Relaxed structures: Fddd Ag2SO4(001) on P63mc GaN(11-20)

2 cells of Ag2SO4(001) on 2 of GaN(11-20), with [100] along [1-100]; the film is strained by +2.1% and −4.5% in the plane and +1.6% along its normal. The learned potential PET-MAD placed the film on the substrate, for up to three pairs of terminations. DFT then relaxed up to 6 Å on each side of the interface, with the rest of the substrate held and the rest of the film rigid, and the same atoms of each slab alone.

The interface (24 Ag, 48 Ga, 48 N, 48 O and 12 S atoms), relaxed in r2SCAN+rVV10:
180
Lattice="0 5.512 0 -10.3655 0 0 0 0 50.4" pbc="T T F"
N -7.115 0.934 6.655
N -1.933 0.934 6.655
N -9.708 4.575 6.655
N -4.525 4.575 6.655
Ga -5.309 0.725 6.883
Ga -0.126 0.725 6.883
Ga -7.901 4.783 6.881
Ga -2.718 4.783 6.881
N -9.723 1.835 8.242
N -4.54 1.835 8.242
Ga -7.774 1.857 8.204
Ga -2.591 1.857 8.204
N -7.133 3.675 8.242
Ga -5.184 3.653 8.203
N -1.95 3.675 8.242
Ga -0.002 3.653 8.203
N -7.143 0.927 9.831
N -1.96 0.927 9.831
N -9.734 4.583 9.831
N -4.551 4.583 9.831
Ga -5.188 0.911 9.859
Ga -0.005 0.911 9.859
Ga -7.779 4.6 9.859
Ga -2.597 4.6 9.859
N -9.727 1.837 11.426
Ga -7.774 1.837 11.426
N -4.544 1.837 11.426
Ga -2.592 1.837 11.426
N -7.135 3.675 11.426
Ga -5.183 3.675 11.426
N -1.953 3.675 11.426
Ga 0 3.675 11.426
N -7.135 0.919 13.017
Ga -5.183 0.919 13.017
N -1.953 0.919 13.017
Ga 0 0.919 13.017
N -9.727 4.593 13.017
Ga -7.774 4.593 13.017
N -4.544 4.593 13.017
Ga -2.592 4.593 13.017
N -9.727 1.837 14.608
Ga -7.774 1.837 14.608
N -4.544 1.837 14.608
Ga -2.592 1.837 14.608
N -7.135 3.675 14.608
Ga -5.183 3.675 14.608
N -1.953 3.675 14.608
Ga 0 3.675 14.608
N -7.135 0.919 16.2
Ga -5.183 0.919 16.2
N -1.953 0.919 16.2
Ga 0 0.919 16.2
N -9.727 4.593 16.2
Ga -7.774 4.593 16.2
N -4.544 4.593 16.2
Ga -2.592 4.593 16.2
N -9.727 1.837 17.791
Ga -7.774 1.837 17.791
N -4.544 1.837 17.791
Ga -2.592 1.837 17.791
N -7.135 3.675 17.791
Ga -5.183 3.675 17.791
N -1.953 3.675 17.791
Ga 0 3.675 17.791
N -7.127 0.913 19.369
Ga -5.173 0.925 19.396
N -1.954 0.919 19.374
Ga -0.005 0.914 19.373
N -9.724 4.592 19.374
Ga -7.773 4.594 19.37
N -4.542 4.598 19.383
Ga -2.592 4.594 19.389
Ga -7.772 1.841 20.929
Ga -0.017 3.656 20.942
N -9.724 1.825 20.951
N -4.546 1.844 20.992
Ga -2.597 1.843 20.959
N -7.124 3.674 20.951
Ga -5.165 3.687 20.981
N -1.964 3.684 20.986
N -7.086 0.906 22.531
N -1.958 0.922 22.539
N -9.726 4.588 22.528
Ga -7.782 4.611 22.518
Ga -5.135 0.941 22.649
Ga -0.018 0.89 22.564
N -4.545 4.615 22.589
Ga -2.587 4.608 22.63
Ga -7.86 1.975 23.878
Ga -2.616 1.942 24.045
Ga -0.057 3.517 24.005
N -9.661 1.804 24.072
Ga -5.281 3.637 24.085
N -7.199 3.699 24.126
N -4.504 1.916 24.193
N -1.901 3.686 24.172
O -1.704 0.938 25.436
Ag -8.642 4.793 25.446
O -4.826 4.556 25.707
O -6.748 0.441 26.294
Ag -2.35 4.026 26.439
Ag -4.267 1.941 26.532
O -10.246 0.029 26.729
S -0.909 1.089 26.703
O -0.29 2.436 26.795
S -5.795 4.952 26.817
Ag -8.416 2.484 27.14
O -6.473 3.741 27.319
O -4.912 0.014 27.835
O -1.871 0.894 27.797
O -4.203 2.583 28.888
O -2.09 3.74 28.861
O -7.641 1.305 29.045
O -8.957 4.777 29.11
Ag -10.314 2.985 29.76
S -3.136 3.159 29.762
Ag -1.187 0.233 29.902
S -8.328 0.319 29.924
Ag -6.359 3.237 29.852
Ag -5.089 0.568 29.997
O -2.517 2.124 30.625
O -3.731 4.197 30.636
O -9.353 1.036 30.748
O -7.318 5.227 30.843
O -4.85 0.934 32.214
O -6.611 2.59 32.216
O -10.033 3.69 32.214
O -1.428 5.346 32.216
Ag -8.953 1.77 33.094
S -5.729 1.762 33.079
Ag -2.504 1.752 33.095
Ag -7.687 4.508 33.095
Ag -3.77 4.526 33.094
S -0.547 4.518 33.079
O -6.578 0.91 33.947
O -4.88 2.614 33.947
O -1.395 3.666 33.947
O -10.063 5.37 33.947
O -2.288 1.234 35.435
O -9.175 2.292 35.435
O -7.471 3.99 35.435
O -3.992 5.048 35.435
Ag -10.283 0.377 36.29
Ag -6.36 0.389 36.29
S -3.14 0.384 36.303
S -8.323 3.14 36.303
Ag -5.1 3.133 36.29
Ag -1.177 3.145 36.29
O -4.018 1.215 37.167
O -7.445 2.308 37.166
O -9.2 3.971 37.167
O -2.263 5.064 37.166
O -10.033 0.934 38.626
O -1.428 2.59 38.628
O -4.85 3.69 38.626
O -6.611 5.346 38.628
S -0.546 1.762 39.49
S -5.728 4.518 39.49
Ag -7.697 1.728 39.577
Ag -3.761 1.802 39.575
Ag -2.514 4.484 39.577
Ag -8.944 4.558 39.575
O -1.392 0.904 40.356
O -10.063 2.624 40.352
O -6.574 3.66 40.356
O -4.88 5.38 40.352
O -7.459 1.242 41.979
O -3.998 2.279 41.977
O -2.276 3.998 41.979
O -9.181 5.035 41.977
Ag -5.044 0.331 42.749
Ag -10.227 3.087 42.749
Ag -1.239 0.439 42.751
Ag -6.422 3.195 42.751
S -8.322 0.383 42.861
S -3.139 3.139 42.861
O -9.206 1.227 43.695
O -2.26 2.298 43.702
O -4.023 3.983 43.695
O -7.443 5.054 43.702

The strained slab of Fddd Ag2SO4(001) alone (24 Ag, 48 O and 12 S atoms), relaxed in r2SCAN+rVV10:
84
Lattice="0 5.512 0 -10.3655 0 0 0 0 32" pbc="T T F"
O -1.603 2.182 7.035
O -4.536 3.958 7.05
O -6.785 4.946 7.043
O -9.718 1.199 7.053
Ag -7.596 1.699 7.937
Ag -3.711 1.681 7.949
S -0.482 1.695 7.88
Ag -8.894 4.434 7.949
S -5.662 4.452 7.882
Ag -2.413 4.45 7.938
O -5.176 0.062 8.748
O -0.001 2.821 8.743
O -6.155 3.336 8.75
O -0.976 0.582 8.751
O -7.658 1.368 10.336
O -3.743 2.076 10.337
O -2.478 4.126 10.337
O -8.928 4.833 10.336
Ag -5.074 0.335 11.15
Ag -10.258 3.092 11.147
Ag -6.365 3.141 11.15
S -8.303 0.351 11.203
Ag -1.183 0.385 11.15
S -3.12 3.106 11.204
O -9.337 0.994 12.061
O -2.098 2.474 12.084
O -4.154 3.747 12.062
O -7.282 5.228 12.083
O -4.852 0.905 13.509
O -6.613 2.561 13.511
O -10.035 3.661 13.509
O -1.43 5.317 13.511
Ag -8.955 1.741 14.389
S -5.731 1.732 14.374
Ag -2.506 1.723 14.39
Ag -7.689 4.479 14.39
Ag -3.772 4.497 14.389
S -0.549 4.489 14.374
O -6.58 0.881 15.242
O -4.883 2.584 15.242
O -1.397 3.637 15.242
O -10.065 5.34 15.242
O -2.291 1.205 16.73
O -9.177 2.263 16.73
O -7.473 3.961 16.73
O -3.995 5.018 16.73
Ag -10.285 0.348 17.585
Ag -6.362 0.36 17.585
S -3.142 0.355 17.598
S -8.325 3.111 17.598
Ag -5.102 3.104 17.585
Ag -1.179 3.116 17.585
O -4.02 1.185 18.462
O -7.447 2.279 18.461
O -9.203 3.941 18.462
O -2.265 5.035 18.461
O -10.035 0.905 19.921
O -1.43 2.561 19.923
O -4.852 3.661 19.921
O -6.613 5.317 19.923
S -0.548 1.733 20.785
S -5.731 4.489 20.785
Ag -7.699 1.699 20.872
Ag -3.764 1.773 20.87
Ag -8.947 4.529 20.87
Ag -2.516 4.455 20.872
O -10.065 2.594 21.647
O -4.882 5.351 21.647
O -1.394 0.874 21.651
O -6.577 3.63 21.651
O -7.461 1.213 23.274
O -4 2.249 23.272
O -2.279 3.969 23.274
O -9.183 5.005 23.272
Ag -5.046 0.302 24.044
Ag -1.241 0.409 24.046
Ag -10.229 3.058 24.044
Ag -6.424 3.165 24.046
S -8.324 0.354 24.156
S -3.142 3.11 24.156
O -9.208 1.198 24.99
O -2.262 2.269 24.997
O -4.025 3.954 24.99
O -7.445 5.025 24.997
